Relaxed structures from a DFT study of these cases:
- a Ga vacancy with added 3 H near the interface of amorphous Al2O3 on amorphous InGaZnO4
- a Ga vacancy near the interface of amorphous Al2O3 on amorphous InGaZnO4

They can include metastable forms and reference structures, such as a clean host or a free molecule. Learned potentials proposed many of the starting structures, and made any amorphous part.

A periodic cell (Al52Ga19H3In20O158Zn20), relaxed in r2SCAN:
272
Lattice="11 0 0 0 11 0 0 0 25.6374" pbc="T T T"
O 7.593 9.484 0.232
O 0.284 9.918 0.247
Ga 8.291 3.738 0.326
In 2.572 3.945 0.507
O 5.712 7.178 0.646
Zn 6.931 0.244 0.683
Zn 3.567 0.533 0.688
Ga 5.699 5.295 1.085
O 8.98 5.316 1.075
In 3.586 7.512 1.087
O 1.399 7.72 1.127
In 9.426 9.095 1.079
O 5.873 3.22 1.183
In 10.96 6.138 1.161
O 3.844 5.384 1.316
O 3.093 2.196 1.634
O 9.069 2.646 1.62
O 3.363 9.793 1.579
Zn 10.971 2.881 1.657
O 0.402 0.962 1.759
Zn 1.489 9.646 1.84
O 0.933 4.455 2.165
O 5.799 0.28 2.316
O 9.67 7.518 2.52
O 8.82 10.565 2.535
Ga 5.817 2.096 2.577
O 6.411 5.549 2.862
Zn 8.459 5.794 2.936
Ga 10.395 0.293 3.139
O 4.344 7.699 3.085
Ga 2.868 2.009 3.431
Zn 8.865 2.831 3.536
O 0.429 9.709 3.486
In 4.321 9.882 3.468
O 1.104 6.7 3.668
O 7.165 2.045 3.841
O 4.615 2.67 3.886
Ga 10.778 7.948 3.945
Zn 5.01 4.687 3.977
Ga 1.349 4.856 3.954
O 2.926 0.339 4.135
O 9.352 4.533 4.226
In 7.459 10.92 4.24
O 1.643 2.985 4.34
Zn 2.92 7.104 4.274
In 6.078 7.335 4.296
O 10.1 1.446 4.534
O 3.218 5.168 4.545
O 6.075 9.406 4.452
O 7.973 6.915 4.99
Zn 1.626 10.156 5.02
O 3.005 8.826 5.112
Ga 5.734 2.401 5.511
O 6.18 4.214 5.525
Zn 0.116 2.89 5.633
O 8.83 10.099 5.617
O 10.717 8.105 5.733
O 0.839 4.875 5.858
In 8.294 5 5.932
O 6.663 0.924 6.026
O 5.073 6.794 6.094
In 2.781 4.02 6.34
O 4.131 2.308 6.546
In 8.75 8.235 6.636
In 9.825 0.503 6.734
Zn 0.333 6.517 6.707
O 0.903 10.728 6.732
In 3.939 8.298 6.914
Zn 2.744 0.889 7.054
O 1.49 2.511 7.149
O 9.726 2.608 7.061
Zn 5.633 5.337 7.34
O 9.45 6.256 7.329
O 4.187 10.394 7.315
O 1.81 7.632 7.577
O 7.008 8.811 7.721
O 7.448 4.441 7.76
In 6.391 10.847 7.757
Ga 0.863 9.232 7.854
O 3.953 4.484 8.02
O 8.437 0.421 8.381
O 10.143 8.914 8.425
In 8.059 2.581 8.508
Ga 4.341 2.695 8.516
O 6.035 1.941 8.627
In 0.245 3.076 8.751
Zn 8.553 5.544 8.971
O 4.209 8.307 9.015
O 3.284 1.165 9.06
O 5.894 6.021 9.229
Ga 3.872 10.199 9.22
O 1.957 9.734 9.339
O 10.931 1.105 9.4
In 6.324 8.064 9.528
O 9.464 3.877 9.614
Zn 2.269 7.577 9.558
O 5.639 10.484 9.864
Zn 1.624 0.531 10.01
O 1.652 3.935 10.004
Ga 9.962 7.95 10.026
O 8.317 7.093 10.104
Ga 4.65 5.242 10.304
In 9.356 0.256 10.408
O 4.479 3.364 10.399
O 0.469 6.976 10.368
Zn 5.968 1.461 10.547
O 7.938 1.787 10.652
O 3.183 6.388 10.765
Ga 2.801 3.035 11.198
O 9.798 9.417 11.209
O 2.149 1.391 11.629
In 1.175 5.374 11.571
O 6.073 8.283 11.638
In 9.111 3.158 11.664
O 3.55 9.325 11.782
Zn 7.343 6.519 11.941
Ga 4.33 7.477 11.927
O 5.373 5.819 12.005
Zn 5.383 10.135 12.093
O 5.342 1.079 12.291
O 10.955 3.661 12.265
O 10.096 0.977 12.519
O 8.075 4.756 12.455
O 2.747 4.223 12.589
Ga 0.906 1.225 12.944
O 8.916 7.424 12.964
Ga 10.005 8.968 12.981
H 9.461 6.63 13.086
Ga 2.447 9.144 13.264
Zn 4.326 4.864 13.43
O 0.714 8.311 13.402
O 3.417 7.39 13.518
O 0.423 5.671 13.572
Ga 5.952 2 13.705
O 7.819 2.222 13.752
O 1.579 10.747 13.849
O 5.852 3.803 14.032
Al 0.042 4.009 14.064
Al 7.701 4.129 14.064
O 5.822 10.04 14.218
O 0.816 2.401 14.315
H 4.902 9.775 14.443
O 9.493 9.934 14.456
Al 0.653 7.004 14.611
In 9.341 1.084 14.693
H 6.061 7.996 14.657
O 9.397 3.884 14.844
O 7.397 5.633 15.075
O 3.17 9.259 15.115
O 5.365 1.465 15.429
O 4.117 5.666 15.372
Al 3.621 7.486 15.353
O 5.639 7.602 15.437
O 10.197 7.253 15.562
Al 1.922 10.43 15.607
O 1.968 6.749 15.69
O 3.056 3.362 15.799
Al 6.166 10.924 15.754
Al 5.793 5.687 15.927
Al 9.793 8.992 15.944
Al 1.371 2.495 16.045
O 0.681 4.258 15.964
Al 8.643 6.497 16.049
Al 2.447 5.021 16.066
O 7.847 0.274 16.177
O 2.207 0.978 16.297
O 0.425 9.671 16.342
O 10.482 1.878 16.446
Al 4.586 2.76 16.423
O 8.193 8.251 16.371
Al 9.764 3.568 16.652
O 5.723 4.102 16.841
O 5.534 9.748 16.899
Al 6.56 8.242 17.035
O 8.053 2.807 17.226
O 8.912 5.154 17.202
O 3.898 7.646 17.315
O 6.634 6.4 17.445
Al 7.91 1.139 17.745
Al 7.275 4.318 17.666
O 2.697 10.152 17.699
O 2.489 5.195 17.838
O 4.264 1.924 17.929
Al 4.144 9.286 17.878
O 1.512 2.583 18.034
Al 2.605 1.039 18.14
Al 0.941 9.582 18.073
Al 2.697 6.852 18.363
O 10.306 3.518 18.479
O 1.35 7.942 18.546
O 6.492 0.55 18.632
O 10.19 9.104 18.624
Al 10.872 1.794 18.651
Al 1.153 4.292 18.669
O 0.858 0.215 18.823
O 9.316 0.815 18.753
O 6.8 8.508 18.786
O 0.126 5.742 18.915
Al 9.466 5.042 19.239
Al 7.218 6.777 19.205
Al 10.694 7.443 19.302
O 7.483 4.73 19.369
O 8.954 6.822 19.368
Al 5.106 1.513 19.467
O 4.549 9.328 19.646
Al 9.466 10.317 19.685
Al 6.378 9.98 19.817
O 3.315 0.879 19.89
O 3.447 6.727 19.961
O 0.445 1.929 20.443
O 1.889 4.23 20.357
O 5.944 6.381 20.377
O 5.98 2.798 20.454
O 7.981 10.221 20.546
Al 0.976 0.206 20.719
Al 6.147 4.613 20.813
Al 4.843 7.759 20.765
O 5.553 0.352 20.869
O 2.055 9.752 20.851
O 9.787 4.69 20.961
O 0.116 7.471 21.026
Al 3.745 10.466 20.955
Al 2.951 5.466 21.084
O 10.439 10.397 21.105
Al 1.302 2.989 21.497
O 6.202 8.781 21.475
O 4.381 4.566 21.647
Al 6.597 1.653 21.823
Al 0.065 5.776 21.839
Al 1.665 8.175 21.793
O 3.612 8.25 22.019
O 1.833 6.276 22.18
Al 7.59 9.618 22.16
O 8.265 2.335 22.252
O 7.193 4.853 22.312
Al 8.872 4.187 22.404
O 1.01 0.49 22.532
O 2.704 2.455 22.51
O 0.454 3.976 22.655
O 3.867 10.928 22.764
Al 4.148 3.371 22.934
Al 10.614 10.256 22.888
O 6.974 0.104 23.012
O 9.065 9.08 23
O 5.617 2.404 23.128
O 9.785 5.939 23.101
Al 2.476 0.857 23.322
O 0.775 8.874 23.286
O 5.031 6.436 23.584
Al 4.154 7.906 23.646
Al 6.584 5.76 23.72
Al 9.284 7.465 23.776
Al 5.345 10.825 23.751
Al 8.711 1.725 23.877
O 10.006 0.534 24.193
O 9.317 3.536 24.205
O 7.584 7.168 24.199
Al 0.101 3.933 24.347
O 5.371 9.121 24.261
O 4.065 3.478 24.697
O 2.836 8.046 24.768
O 2.152 0.535 24.98
Al 5.72 2.648 25.028
Al 1.053 8.399 25.022
O 6.693 4.601 25.097
O 5.196 0.817 25.223
O 7.506 1.947 25.181
O 1.005 5.152 25.211
O 10.275 7.671 25.235
Al 6.574 8.226 25.215
O 0.582 2.576 25.36
Al 0.449 0.747 25.526

A periodic cell (Al52Ga19H3In20O158Zn20), relaxed in r2SCAN:
272
Lattice="11 0 0 0 11 0 0 0 25.6374" pbc="T T T"
O 7.571 9.485 0.222
Ga 8.294 3.762 0.319
O 0.279 9.927 0.252
In 2.567 3.948 0.502
Zn 6.939 0.256 0.67
Zn 3.545 0.543 0.68
O 5.71 7.192 0.67
In 9.41 9.093 1.05
Ga 5.689 5.303 1.078
O 8.969 5.333 1.108
In 3.575 7.514 1.073
O 1.389 7.727 1.138
O 5.848 3.228 1.173
In 10.95 6.148 1.176
O 3.835 5.389 1.313
O 3.085 2.201 1.649
O 9.076 2.664 1.608
Zn 10.979 2.899 1.646
O 3.347 9.815 1.593
O 0.409 0.979 1.75
Zn 1.47 9.646 1.85
O 0.93 4.47 2.188
O 5.831 0.283 2.348
O 9.653 7.55 2.532
O 8.805 10.602 2.462
Ga 5.801 2.115 2.57
O 6.388 5.542 2.866
Zn 8.45 5.817 2.969
Ga 10.378 0.297 3.097
O 4.291 7.693 3.083
Ga 2.845 2.013 3.445
Zn 8.858 2.87 3.512
O 0.413 9.729 3.51
In 4.27 9.871 3.49
O 1.052 6.705 3.708
O 7.162 2.088 3.824
O 4.599 2.672 3.892
Zn 4.987 4.683 3.982
Ga 1.329 4.863 3.985
Ga 10.744 7.98 3.969
In 7.381 10.909 4.116
O 2.902 0.348 4.168
O 9.376 4.539 4.259
Zn 2.874 7.105 4.266
In 6.03 7.309 4.279
O 1.633 2.997 4.368
O 10.109 1.46 4.498
O 6.03 9.374 4.451
O 3.204 5.176 4.571
O 7.94 6.873 4.956
O 2.959 8.82 5.122
Zn 1.602 10.175 5.07
Ga 5.737 2.41 5.495
O 6.181 4.223 5.534
O 8.779 10.045 5.452
Zn 0.141 2.93 5.671
O 10.66 8.11 5.769
O 6.605 0.876 5.933
O 0.855 4.897 5.92
In 8.3 4.985 5.961
O 5.067 6.804 6.112
In 2.803 4.037 6.391
In 9.778 0.512 6.485
In 8.671 8.214 6.548
O 4.163 2.322 6.579
Zn 0.289 6.531 6.759
O 0.819 10.715 6.767
In 3.883 8.281 6.921
Zn 2.772 0.907 7.106
O 9.763 2.594 7.053
O 1.522 2.499 7.182
Zn 5.667 5.356 7.35
O 4.139 10.382 7.314
O 9.392 6.304 7.381
O 1.74 7.676 7.623
O 7.049 8.786 7.734
In 6.361 10.806 7.657
O 7.473 4.409 7.782
O 4.01 4.491 8.047
Ga 0.818 9.281 7.968
O 8.453 0.39 8.145
In 8.111 2.541 8.504
Ga 4.431 2.69 8.537
O 6.103 1.884 8.626
O 10.144 9.043 8.736
In 0.252 3.014 8.791
O 4.224 8.277 9.004
O 3.354 1.163 9.114
Zn 8.522 5.549 9.052
O 6.004 6.037 9.241
Ga 3.909 10.169 9.247
O 1.994 9.745 9.391
O 10.976 1.118 9.611
Zn 2.31 7.554 9.571
In 6.371 8.088 9.578
O 9.459 3.827 9.651
O 5.735 10.392 9.744
O 1.689 3.874 10.015
In 9.386 10.887 9.99
Zn 1.7 0.521 10.106
Ga 4.752 5.242 10.313
O 8.393 7.047 10.321
Ga 10.041 7.912 10.306
O 4.585 3.373 10.384
O 0.542 6.899 10.375
Zn 6.119 1.251 10.522
O 8.094 1.501 10.575
O 3.26 6.363 10.749
Ga 2.931 3.003 11.16
O 9.851 9.421 11.418
In 1.257 5.305 11.558
O 2.261 1.396 11.702
In 9.102 2.946 11.664
O 6.082 8.295 11.662
O 3.597 9.354 11.765
Ga 4.382 7.453 11.924
O 5.419 5.795 12.033
Zn 7.391 6.364 12.106
O 5.341 0.977 12.224
O 10.984 3.386 12.309
Zn 5.428 10.055 12.265
O 8.033 4.528 12.428
O 2.796 4.183 12.554
O 10.186 0.798 12.78
Ga 0.894 1.551 12.884
Ga 10.637 9.92 13.089
Ga 2.513 9.133 13.246
O 0.758 8.356 13.278
Zn 4.353 4.812 13.451
O 0.428 5.609 13.473
O 3.455 7.402 13.488
H 8.562 8.013 13.586
Ga 5.933 1.835 13.689
O 7.803 2.096 13.77
O 8.141 7.167 13.776
O 1.378 10.741 13.765
O 5.78 3.625 13.962
H 7.346 9.893 14.045
Al 0.019 4.003 14.093
Al 7.621 3.967 14.063
O 6.427 10.191 14.151
O 0.905 2.48 14.399
Al 0.628 7.022 14.447
O 9.443 9.917 14.521
H 6.17 7.715 14.616
O 9.373 3.839 14.809
In 9.309 1.1 14.879
O 3.095 9.29 15.074
O 7.228 5.348 15.181
O 4.06 5.655 15.339
Al 3.596 7.508 15.317
O 5.294 1.369 15.418
O 5.641 7.552 15.415
O 10.233 7.261 15.453
Al 8.597 6.501 15.593
O 1.929 6.759 15.566
Al 1.853 10.45 15.555
O 3.024 3.382 15.847
Al 6.206 10.908 15.792
O 0.625 4.304 15.991
Al 2.395 5.055 16.043
Al 5.674 5.657 16.014
Al 9.795 8.922 15.969
Al 1.371 2.528 16.114
O 7.852 0.307 16.298
O 2.161 0.969 16.293
O 8.188 8.181 16.338
O 0.407 9.681 16.334
Al 4.553 2.723 16.421
O 10.485 1.933 16.507
Al 9.767 3.675 16.65
O 5.642 4.064 16.898
O 5.532 9.701 16.851
Al 6.574 8.196 17.013
O 8.907 5.268 17.069
O 8.048 2.874 17.206
O 3.836 7.665 17.263
O 6.506 6.379 17.496
Al 7.285 4.435 17.553
O 2.693 10.165 17.731
Al 7.879 1.235 17.813
O 2.437 5.245 17.813
Al 4.141 9.292 17.848
O 4.227 1.877 17.925
O 1.504 2.608 18.049
Al 2.577 1.027 18.149
Al 0.929 9.608 18.063
Al 2.664 6.886 18.355
O 10.293 3.582 18.475
O 6.458 0.572 18.641
Al 10.847 1.841 18.642
O 1.317 7.971 18.551
O 10.162 9.14 18.604
Al 1.129 4.332 18.673
O 0.831 0.242 18.814
O 9.289 0.889 18.804
O 6.794 8.517 18.766
O 0.116 5.779 18.973
Al 9.44 5.083 19.241
Al 7.204 6.781 19.192
O 7.492 4.755 19.315
Al 10.658 7.481 19.308
O 8.933 6.853 19.405
Al 5.072 1.525 19.474
O 4.542 9.339 19.628
Al 9.452 10.357 19.677
Al 6.367 9.99 19.799
O 3.273 0.9 19.921
O 3.447 6.744 19.936
O 1.897 4.243 20.346
O 0.431 1.955 20.44
O 5.944 6.392 20.388
O 5.97 2.808 20.454
O 7.965 10.242 20.538
Al 0.971 0.233 20.709
Al 4.839 7.773 20.746
Al 6.155 4.623 20.782
O 5.528 0.361 20.873
O 2.042 9.765 20.854
O 9.767 4.7 20.962
O 0.084 7.514 21.038
Al 3.732 10.474 20.952
Al 2.949 5.486 21.067
O 10.43 10.419 21.096
Al 1.302 3.01 21.486
O 6.19 8.794 21.469
O 4.376 4.587 21.646
Al 6.583 1.66 21.82
Al 0.044 5.799 21.814
Al 1.646 8.192 21.784
O 3.606 8.251 22.009
Al 7.58 9.63 22.147
O 1.817 6.296 22.151
O 8.253 2.342 22.258
O 7.182 4.855 22.306
Al 8.861 4.193 22.399
O 0.998 0.507 22.529
O 2.697 2.471 22.509
O 0.453 3.994 22.648
O 3.853 10.931 22.769
Al 4.142 3.387 22.926
Al 10.606 10.27 22.874
O 6.962 0.111 23.013
O 9.054 9.096 22.996
O 5.605 2.409 23.132
O 9.783 5.949 23.102
Al 2.467 0.871 23.312
O 0.767 8.892 23.289
O 5.021 6.444 23.623
Al 4.139 7.913 23.637
Al 6.577 5.765 23.71
Al 9.277 7.477 23.763
Al 5.333 10.829 23.751
Al 8.703 1.734 23.878
O 9.999 0.545 24.198
O 9.312 3.548 24.209
O 7.577 7.174 24.193
Al 0.099 3.953 24.337
O 5.351 9.126 24.262
O 4.058 3.486 24.695
O 2.822 8.052 24.768
O 2.143 0.547 24.972
Al 5.71 2.649 25.022
Al 1.041 8.41 25.02
O 6.697 4.616 25.101
O 5.19 0.817 25.235
O 7.498 1.957 25.183
O 0.993 5.165 25.226
O 10.266 7.676 25.231
Al 6.554 8.224 25.206
O 0.584 2.593 25.354
Al 0.441 0.758 25.514

A periodic cell (Al52Ga19H3In20O158Zn20), relaxed in r2SCAN:
272
Lattice="11 0 0 0 11 0 0 0 25.6374" pbc="T T T"
O 7.595 9.481 0.238
Ga 8.293 3.734 0.334
O 0.287 9.916 0.253
In 2.575 3.941 0.515
Zn 6.931 0.243 0.681
Zn 3.571 0.53 0.693
O 5.716 7.176 0.654
Ga 5.702 5.293 1.092
O 8.984 5.311 1.085
In 3.589 7.509 1.09
O 1.403 7.716 1.131
In 9.429 9.091 1.086
O 5.878 3.216 1.188
In 10.964 6.134 1.168
O 3.848 5.381 1.322
O 3.099 2.192 1.641
O 9.071 2.64 1.625
O 3.368 9.789 1.584
Zn 10.973 2.877 1.663
O 0.408 0.959 1.766
Zn 1.494 9.643 1.844
O 0.938 4.449 2.173
O 5.804 0.275 2.318
O 9.678 7.513 2.526
O 8.83 10.558 2.545
Ga 5.824 2.091 2.583
O 6.416 5.543 2.868
Zn 8.465 5.788 2.947
Ga 10.405 0.286 3.147
O 4.35 7.694 3.09
Ga 2.874 2.002 3.438
Zn 8.872 2.824 3.542
O 0.439 9.703 3.494
In 4.328 9.875 3.472
O 1.113 6.692 3.675
O 7.172 2.037 3.847
O 4.622 2.662 3.894
Zn 5.017 4.679 3.986
Ga 1.357 4.847 3.963
Ga 10.787 7.942 3.95
O 2.934 0.331 4.141
O 9.36 4.524 4.235
In 7.468 10.913 4.246
O 1.651 2.977 4.348
Zn 2.928 7.096 4.279
In 6.084 7.328 4.302
O 10.108 1.438 4.543
O 6.083 9.399 4.457
O 3.226 5.16 4.554
O 7.979 6.903 4.995
Zn 1.637 10.148 5.029
O 3.013 8.818 5.12
Ga 5.742 2.393 5.518
O 6.189 4.205 5.532
Zn 0.126 2.882 5.643
O 8.836 10.091 5.626
O 10.723 8.094 5.738
O 0.849 4.867 5.869
In 8.3 4.989 5.941
O 6.672 0.917 6.033
O 5.081 6.785 6.101
In 2.792 4.012 6.352
O 4.142 2.301 6.559
In 8.758 8.224 6.641
In 9.835 0.495 6.739
Zn 0.339 6.508 6.715
O 0.914 10.719 6.742
In 3.945 8.286 6.922
Zn 2.757 0.88 7.065
O 9.735 2.601 7.071
O 1.502 2.503 7.161
O 9.456 6.243 7.339
O 4.195 10.38 7.324
Zn 5.643 5.332 7.351
O 1.817 7.623 7.586
O 7.018 8.794 7.726
O 7.452 4.427 7.77
In 6.404 10.829 7.756
Ga 0.875 9.225 7.867
O 3.966 4.474 8.034
O 8.448 0.411 8.386
O 10.153 8.903 8.428
In 8.063 2.568 8.52
Ga 4.354 2.684 8.532
O 6.043 1.92 8.645
In 0.25 3.068 8.759
Zn 8.555 5.53 8.981
O 4.215 8.291 9.025
O 3.301 1.149 9.073
O 5.906 6.018 9.24
Ga 3.887 10.183 9.232
O 10.945 1.095 9.405
O 1.969 9.722 9.355
In 6.331 8.065 9.544
O 9.467 3.862 9.628
Zn 2.276 7.56 9.565
O 5.666 10.446 9.859
Zn 1.639 0.523 10.016
O 1.65 3.935 10.014
Ga 9.968 7.937 10.025
O 8.323 7.082 10.112
Ga 4.658 5.233 10.306
In 9.368 0.245 10.409
O 4.481 3.357 10.412
O 0.475 6.966 10.377
Zn 5.979 1.401 10.557
O 7.941 1.768 10.664
O 3.189 6.376 10.775
Ga 2.803 3.039 11.206
O 9.807 9.403 11.207
O 2.158 1.392 11.634
In 1.172 5.368 11.588
In 9.12 3.135 11.677
O 6.089 8.261 11.668
O 3.584 9.324 11.812
Zn 7.352 6.499 11.947
Ga 4.335 7.459 11.943
O 5.378 5.799 12.014
Zn 5.412 10.095 12.167
O 5.341 1.032 12.305
O 10.964 3.645 12.286
O 10.099 0.963 12.509
O 8.087 4.742 12.463
O 2.738 4.213 12.611
Ga 0.905 1.227 12.935
O 8.925 7.42 12.971
Ga 10.038 8.952 12.973
H 9.468 6.624 13.098
Ga 2.477 9.148 13.294
Zn 4.333 4.839 13.435
O 0.729 8.308 13.415
O 3.415 7.375 13.524
O 0.395 5.674 13.579
Ga 5.991 1.963 13.695
O 7.849 2.215 13.755
O 1.566 10.748 13.842
O 5.859 3.766 14.031
H 7.364 9.844 14.021
Al 0.039 4.006 14.084
Al 7.706 4.117 14.07
O 6.431 10.091 14.14
O 0.753 2.361 14.341
O 9.432 9.916 14.429
Al 0.657 7.001 14.624
H 6.025 8.01 14.639
In 9.383 1.101 14.716
O 9.395 3.879 14.869
O 7.395 5.627 15.069
O 3.104 9.23 15.142
O 5.374 1.397 15.399
O 4.119 5.655 15.369
Al 3.619 7.489 15.354
O 5.625 7.601 15.42
O 10.198 7.263 15.571
Al 1.898 10.432 15.6
O 1.972 6.729 15.697
Al 6.245 10.9 15.74
O 3.065 3.341 15.789
Al 5.79 5.671 15.918
Al 9.769 8.999 15.943
O 0.699 4.254 15.951
Al 8.645 6.491 16.04
Al 1.369 2.493 16.058
Al 2.464 5.006 16.066
O 7.912 0.277 16.228
O 2.197 0.973 16.301
O 0.386 9.704 16.341
Al 4.599 2.719 16.396
O 8.173 8.241 16.356
O 10.487 1.885 16.493
Al 9.751 3.567 16.677
O 5.728 4.075 16.819
O 5.537 9.743 16.85
Al 6.537 8.224 17.022
O 8.907 5.16 17.207
O 8.053 2.813 17.253
O 3.908 7.65 17.316
O 6.617 6.383 17.439
Al 7.264 4.325 17.67
O 2.691 10.155 17.71
Al 7.923 1.148 17.781
O 2.495 5.194 17.839
O 4.274 1.902 17.913
Al 4.148 9.301 17.854
O 1.522 2.589 18.041
Al 2.606 1.037 18.142
Al 0.932 9.592 18.069
Al 2.694 6.859 18.353
O 10.313 3.529 18.491
O 1.341 7.948 18.528
O 6.493 0.54 18.635
O 10.185 9.111 18.63
Al 10.877 1.801 18.657
Al 1.158 4.298 18.677
O 0.856 0.22 18.831
O 9.319 0.836 18.798
O 6.784 8.501 18.77
O 0.128 5.749 18.919
Al 9.466 5.051 19.244
Al 7.212 6.777 19.203
Al 10.693 7.45 19.3
O 7.478 4.739 19.373
O 8.949 6.829 19.366
Al 5.108 1.512 19.464
O 4.548 9.339 19.634
Al 9.47 10.322 19.698
Al 6.377 9.976 19.814
O 3.318 0.891 19.89
O 3.437 6.735 19.957
O 1.89 4.237 20.364
O 5.935 6.384 20.375
O 0.452 1.933 20.451
O 5.98 2.8 20.452
O 7.98 10.206 20.544
Al 0.976 0.21 20.727
Al 6.144 4.617 20.817
Al 4.835 7.766 20.754
O 5.554 0.355 20.87
O 2.059 9.759 20.857
O 9.785 4.697 20.965
O 0.119 7.476 21.024
Al 3.748 10.476 20.951
Al 2.951 5.475 21.087
O 10.441 10.398 21.117
Al 1.306 2.994 21.503
O 6.196 8.782 21.469
O 4.379 4.571 21.65
Al 6.596 1.655 21.825
Al 0.065 5.782 21.842
Al 1.666 8.179 21.796
O 3.612 8.245 22.02
O 1.831 6.28 22.185
Al 7.586 9.614 22.16
O 8.265 2.337 22.256
O 7.192 4.855 22.315
Al 8.873 4.19 22.409
O 1.011 0.491 22.542
O 2.705 2.458 22.518
O 0.452 3.979 22.659
O 3.868 10.929 22.764
Al 4.149 3.375 22.939
Al 10.614 10.257 22.897
O 6.972 0.102 23.011
O 9.061 9.08 23.006
O 5.618 2.409 23.131
O 9.786 5.943 23.105
Al 2.479 0.857 23.327
O 0.774 8.873 23.291
O 5.03 6.431 23.597
Al 4.155 7.903 23.646
Al 6.585 5.758 23.727
Al 9.284 7.466 23.782
Al 5.346 10.822 23.752
Al 8.714 1.727 23.881
O 10.006 0.534 24.201
O 9.319 3.536 24.21
O 7.584 7.166 24.204
O 5.373 9.118 24.262
Al 0.104 3.931 24.352
O 4.068 3.478 24.704
O 2.838 8.046 24.771
O 2.156 0.534 24.985
Al 5.723 2.648 25.031
Al 1.055 8.397 25.026
O 6.696 4.599 25.103
O 5.197 0.815 25.223
O 7.508 1.946 25.183
O 1.008 5.149 25.217
O 10.276 7.669 25.241
Al 6.574 8.225 25.221
O 0.583 2.573 25.366
Al 0.452 0.745 25.532
